Relaxed structures: Fm-3m La(100) on Pa-3 CoS2(100)

2 cells of La(100) on 1 of CoS2(100), with [010] along [010]; the film is strained by +4.8% and +4.8% in the plane and −10.0% along its normal. The learned potential PET-MAD placed the film on the substrate, for up to three pairs of terminations. DFT then relaxed up to 6 Å on each side of the interface, with the rest of the substrate held and the rest of the film rigid, and the same atoms of each slab alone.

The interface (Co10La10S20), relaxed in r2SCAN+rVV10:
40
Lattice="5.5044 0 0 0 5.5044 0 0 0 38.4" pbc="T T F"
S 4.901 2.148 7.343
S 3.356 4.901 7.343
Co 0 0 7.947
Co 2.752 2.752 7.947
S 2.148 0.604 8.551
S 0.604 3.356 8.551
S 4.901 0.604 10.096
S 3.356 3.356 10.096
Co 2.752 0 10.699
Co 0 2.752 10.699
S 2.148 2.148 11.303
S 0.604 4.901 11.303
S 4.901 2.148 12.848
S 3.356 4.901 12.848
Co 0 0 13.451
Co 2.752 2.752 13.451
S 2.148 0.604 14.055
S 0.604 3.356 14.055
S 4.886 0.627 15.608
S 3.375 3.37 15.61
Co 2.737 0.012 16.199
Co 0.026 2.769 16.202
S 2.174 2.14 16.806
S 0.585 4.901 16.803
S 5.116 2.25 18.43
S 3.155 5.003 18.429
Co 2.9 2.738 18.964
Co 5.373 5.49 18.955
La 5.497 2.646 21.006
La 2.77 5.398 21.002
S 2.75 2.657 21.387
S 0.013 5.41 21.391
La 2.76 2.646 24.354
La 0.006 5.398 24.355
La 0.007 2.644 26.906
La 2.759 5.397 26.906
La 2.75 2.628 29.386
La 5.503 5.38 29.386
La 5.502 2.624 31.601
La 2.749 5.376 31.601

The strained slab of Fm-3m La(100) alone (La10), relaxed in r2SCAN+rVV10:
10
Lattice="5.5044 0 0 0 5.5044 0 0 0 23.04" pbc="T T F"
La 4.502 1.536 6.826
La 1.756 4.293 6.825
La 1.762 1.515 9.116
La 4.489 4.297 9.116
La 4.517 1.551 11.554
La 1.765 4.303 11.554
La 1.756 1.535 14.034
La 4.509 4.287 14.034
La 4.508 1.53 16.249
La 1.756 4.282 16.249
